Relaxed structures: P-4m2 InGaAs2(100) [zincblende (110)] on P21/c Pb2O3(10-1)

2 cells of InGaAs2(100) on 1 of Pb2O3(10-1), with [001] along [010]; the film is strained by +2.8% and −4.6% in the plane and +1.5% along its normal. The learned potential PET-MAD placed the film on the substrate, for up to three pairs of terminations. DFT then relaxed up to 6 Å on each side of the interface, with the rest of the substrate held and the rest of the film rigid, and the same atoms of each slab alone.

The interface (24 As, 12 Ga, 12 In, 42 O and 28 Pb atoms), relaxed in r2SCAN+rVV10:
118
Lattice="5.6587 0 0 0 8.4903 0 0 0 60.48" pbc="T T F"
O 2.231 5.737 7.118
O 4.984 4.028 7.343
O 2.038 2.291 7.667
Pb 4.127 1.865 8.063
Pb 4.07 5.79 8.135
Pb 1.277 4.136 8.238
Pb 1.31 7.993 8.215
O 3.527 7.78 8.739
O 0.301 6.036 9.132
O 3.042 4.652 9.634
O 0.344 3.166 10.028
O 3.415 1.761 10.384
O 0.763 0.101 10.505
Pb 4.247 8.078 11.089
Pb 4.229 3.64 11.194
Pb 1.449 1.859 11.455
Pb 1.471 5.864 11.54
O 4.933 5.425 12.045
O 2.313 3.706 12.232
O 5.278 2.354 12.651
O 2.448 0.835 13.2
O 5.142 7.973 13.619
O 2.111 6.283 13.866
Pb 4.269 1.357 14.349
Pb 4.3 5.807 14.322
Pb 1.359 3.631 14.735
Pb 1.39 8.081 14.708
O 3.547 3.155 15.191
O 0.516 1.465 15.438
O 3.211 0.113 15.857
O 0.381 7.084 16.407
O 3.346 5.732 16.825
O 0.718 4.042 17.072
Pb 4.188 3.566 17.528
Pb 4.219 7.606 17.555
Pb 1.47 1.39 17.941
Pb 1.439 5.84 17.914
O 4.94 0.914 18.397
O 2.313 7.714 18.645
O 5.278 6.362 19.063
O 2.448 4.843 19.613
O 5.142 3.491 20.031
O 2.111 1.801 20.278
Pb 4.3 1.325 20.734
Pb 4.269 5.365 20.761
Pb 1.39 3.599 21.12
Pb 1.359 7.639 21.148
O 3.547 7.163 21.603
O 0.516 5.473 21.851
O 3.211 4.121 22.269
O 0.381 2.602 22.819
O 3.346 1.25 23.237
O 0.717 7.981 23.482
Pb 4.238 3.125 23.996
Pb 4.185 7.614 24.033
Pb 1.45 5.454 24.16
Pb 1.424 1.32 24.304
O 5.011 4.895 24.841
O 2.33 3.181 25.135
O 5.29 1.838 25.425
O 2.426 0.27 25.929
O 5.138 7.611 26.497
O 2.039 5.677 26.555
Pb 1.239 3.518 27.137
Pb 1.387 7.561 27.332
Pb 4.171 1.085 27.376
Pb 4.196 5.501 27.352
O 3.136 3.506 28.442
O 0.792 0.928 28.462
O 3.166 7.404 28.617
As 0.879 5.524 29.949
Ga 2.402 3.54 30.123
As 1.371 1.178 30.158
Ga 2.436 7.375 30.358
In 5.198 1.212 32.054
As 3.704 3.349 32.203
In 5.294 5.414 32.203
As 3.794 7.53 32.331
As 1.068 1.21 34.223
Ga 2.405 3.3 34.298
As 1.147 5.433 34.306
Ga 2.378 7.589 34.323
In 5.233 1.19 36.379
As 3.719 3.314 36.378
In 5.233 5.435 36.379
As 3.719 7.559 36.378
As 1.114 1.211 38.473
Ga 2.408 3.333 38.473
As 1.114 5.456 38.473
Ga 2.408 7.578 38.473
In 5.233 1.19 40.569
As 3.719 3.314 40.568
In 5.233 5.435 40.569
As 3.719 7.559 40.568
As 1.114 1.211 42.663
Ga 2.408 3.333 42.663
As 1.114 5.456 42.663
Ga 2.408 7.578 42.663
In 5.233 1.19 44.758
As 3.719 3.314 44.758
In 5.233 5.435 44.758
As 3.719 7.559 44.758
As 1.114 1.211 46.853
Ga 2.408 3.333 46.853
As 1.114 5.456 46.853
Ga 2.408 7.578 46.853
In 5.224 1.208 48.933
In 5.224 5.453 48.933
As 3.699 3.331 48.954
As 3.699 7.576 48.954
As 1.118 1.206 51.05
As 1.118 5.452 51.05
Ga 2.423 3.33 51.095
Ga 2.423 7.575 51.095
In 4.816 1.207 52.73
In 4.816 5.452 52.73
As 3.457 3.328 53.337
As 3.457 7.573 53.337

The strained slab of P-4m2 InGaAs2(100) [zincblende (110)] alone (24 As, 12 Ga and 12 In atoms), relaxed in r2SCAN+rVV10:
48
Lattice="5.6587 0 0 0 8.4903 0 0 0 38.4" pbc="T T F"
As 0.971 1.155 7.41
As 0.971 5.4 7.41
Ga 2.017 3.277 8.191
Ga 2.018 7.522 8.191
In 5.275 1.155 9.694
In 5.275 5.4 9.694
As 3.746 3.277 9.904
As 3.746 7.522 9.904
As 1.097 1.156 11.888
As 1.097 5.401 11.888
Ga 2.4 3.279 11.973
Ga 2.4 7.524 11.973
In 5.246 1.15 14.029
As 3.733 3.274 14.028
In 5.246 5.395 14.029
As 3.733 7.519 14.028
As 1.127 1.171 16.124
Ga 2.421 3.293 16.123
As 1.127 5.416 16.124
Ga 2.421 7.538 16.123
In 5.246 1.15 18.219
As 3.733 3.274 18.218
In 5.246 5.395 18.219
As 3.733 7.519 18.218
As 1.127 1.171 20.313
Ga 2.421 3.293 20.313
As 1.127 5.416 20.313
Ga 2.421 7.538 20.313
In 5.246 1.15 22.409
As 3.733 3.274 22.408
In 5.246 5.395 22.409
As 3.733 7.519 22.408
As 1.127 1.171 24.503
Ga 2.421 3.293 24.503
As 1.127 5.416 24.503
Ga 2.421 7.538 24.503
In 5.238 1.167 26.583
As 3.712 3.29 26.604
In 5.238 5.412 26.583
As 3.712 7.535 26.604
As 1.131 1.166 28.7
Ga 2.436 3.289 28.745
As 1.131 5.411 28.7
Ga 2.436 7.535 28.745
In 4.829 1.166 30.38
In 4.829 5.412 30.38
As 3.47 3.287 30.987
As 3.47 7.532 30.987

The interface (24 As, 12 Ga, 12 In, 42 O and 28 Pb atoms), relaxed in r2SCAN+rVV10:
118
Lattice="5.6587 0 0 0 8.4903 0 0 0 60.48" pbc="T T F"
O 2.231 5.737 7.032
O 4.984 4.028 7.257
O 2.038 2.291 7.58
Pb 4.127 1.865 7.977
Pb 4.07 5.79 8.048
Pb 1.31 7.993 8.129
Pb 1.277 4.136 8.151
O 3.527 7.78 8.652
O 0.301 6.036 9.046
O 3.042 4.652 9.548
O 0.344 3.166 9.941
O 3.415 1.761 10.297
O 0.763 0.101 10.418
Pb 4.247 8.078 11.002
Pb 4.229 3.64 11.108
Pb 1.449 1.859 11.368
Pb 1.471 5.864 11.454
O 4.933 5.425 11.958
O 2.313 3.706 12.146
O 5.278 2.354 12.564
O 2.448 0.835 13.114
O 5.142 7.973 13.532
O 2.111 6.283 13.779
Pb 4.3 5.807 14.235
Pb 4.269 1.357 14.262
Pb 1.359 3.631 14.649
Pb 1.39 8.081 14.622
O 3.547 3.155 15.105
O 0.516 1.465 15.352
O 3.211 0.113 15.77
O 0.381 7.084 16.32
O 3.346 5.732 16.738
O 0.718 4.042 16.986
Pb 4.188 3.566 17.441
Pb 4.219 7.606 17.469
Pb 1.439 5.84 17.828
Pb 1.47 1.39 17.855
O 4.94 0.914 18.311
O 2.313 7.714 18.558
O 5.278 6.362 18.976
O 2.448 4.843 19.526
O 5.142 3.491 19.945
O 2.111 1.801 20.192
Pb 4.3 1.325 20.648
Pb 4.269 5.365 20.675
Pb 1.39 3.599 21.034
Pb 1.359 7.639 21.061
O 3.547 7.163 21.517
O 0.516 5.473 21.764
O 3.211 4.121 22.183
O 0.381 2.602 22.732
O 3.346 1.25 23.151
O 0.704 8.075 23.37
Pb 4.19 7.594 23.832
Pb 4.237 3.142 23.862
Pb 1.512 5.469 24.187
Pb 1.439 1.33 24.286
O 4.966 4.973 24.666
O 2.309 3.235 24.953
O 5.307 2.033 25.463
O 2.312 0.557 26.145
O 5.139 7.69 26.064
O 2.201 5.635 26.474
Pb 4.384 5.635 26.87
Pb 4.271 0.911 27.064
Pb 1.479 3.381 27.179
Pb 1.413 7.481 27.692
O 3.503 2.731 28.022
O 3.598 7.751 28.341
O 0.393 1.214 28.537
In 4.09 3.246 30.012
As 0.164 5.183 29.958
As 5.487 1.079 30.265
In 4.287 7.259 30.256
Ga 1.4 1.035 32.147
As 2.571 3.184 32.124
As 2.515 7.315 32.134
Ga 1.147 5.206 32.177
As 5.649 0.996 34.198
In 4.123 3.114 34.221
In 4.089 7.383 34.214
As 5.59 5.256 34.286
Ga 1.277 1.007 36.323
As 2.571 3.13 36.323
Ga 1.277 5.252 36.323
As 2.571 7.375 36.323
As 5.624 0.988 38.417
In 4.111 3.109 38.418
As 5.624 5.233 38.417
In 4.111 7.354 38.418
Ga 1.277 1.007 40.512
As 2.571 3.13 40.513
Ga 1.277 5.252 40.512
As 2.571 7.375 40.513
As 5.624 0.988 42.607
In 4.111 3.109 42.608
As 5.624 5.233 42.607
In 4.111 7.354 42.608
Ga 1.277 1.007 44.702
As 2.571 3.13 44.702
Ga 1.277 5.252 44.702
As 2.571 7.375 44.702
As 5.624 0.988 46.797
In 4.111 3.109 46.798
As 5.624 5.233 46.797
In 4.111 7.354 46.798
Ga 1.297 0.994 48.858
As 2.605 3.116 48.929
Ga 1.297 5.239 48.858
As 2.605 7.361 48.929
As 5.615 0.989 50.929
As 5.615 5.235 50.929
In 4.082 3.112 51.128
In 4.082 7.357 51.128
Ga 1.674 0.991 52.65
Ga 1.674 5.236 52.65
As 2.732 3.111 53.414
As 2.732 7.357 53.414

The strained slab of P-4m2 InGaAs2(100) [zincblende (110)] alone (24 As, 12 Ga and 12 In atoms), relaxed in r2SCAN+rVV10:
48
Lattice="5.6587 0 0 0 8.4903 0 0 0 38.4" pbc="T T F"
As 0.239 1.024 7.41
As 0.24 5.269 7.409
In 4.541 3.147 8.013
In 4.542 7.391 8.013
Ga 1.274 1.025 9.647
Ga 1.274 5.27 9.647
As 2.586 3.147 9.698
As 2.586 7.392 9.698
As 0.009 1.021 11.791
In 4.14 3.144 11.812
As 0.009 5.266 11.791
In 4.14 7.389 11.812
Ga 1.295 1.023 13.895
As 2.589 3.147 13.895
Ga 1.295 5.269 13.895
As 2.589 7.392 13.895
As 5.642 1.004 15.99
In 4.128 3.126 15.99
As 5.642 5.25 15.99
In 4.128 7.371 15.99
Ga 1.295 1.023 18.085
As 2.589 3.147 18.085
Ga 1.295 5.269 18.085
As 2.589 7.392 18.085
As 5.642 1.004 20.18
In 4.128 3.126 20.18
As 5.642 5.25 20.18
In 4.128 7.371 20.18
Ga 1.295 1.023 22.274
As 2.589 3.147 22.275
Ga 1.295 5.269 22.274
As 2.589 7.392 22.275
As 5.642 1.004 24.369
In 4.128 3.126 24.37
As 5.642 5.25 24.369
In 4.128 7.371 24.37
Ga 1.315 1.011 26.431
Ga 1.315 5.256 26.431
As 2.623 3.133 26.501
As 2.623 7.378 26.501
As 5.633 1.006 28.501
As 5.633 5.251 28.501
In 4.1 3.129 28.7
In 4.1 7.374 28.7
Ga 1.692 1.008 30.222
Ga 1.692 5.253 30.222
As 2.75 3.128 30.986
As 2.75 7.373 30.986
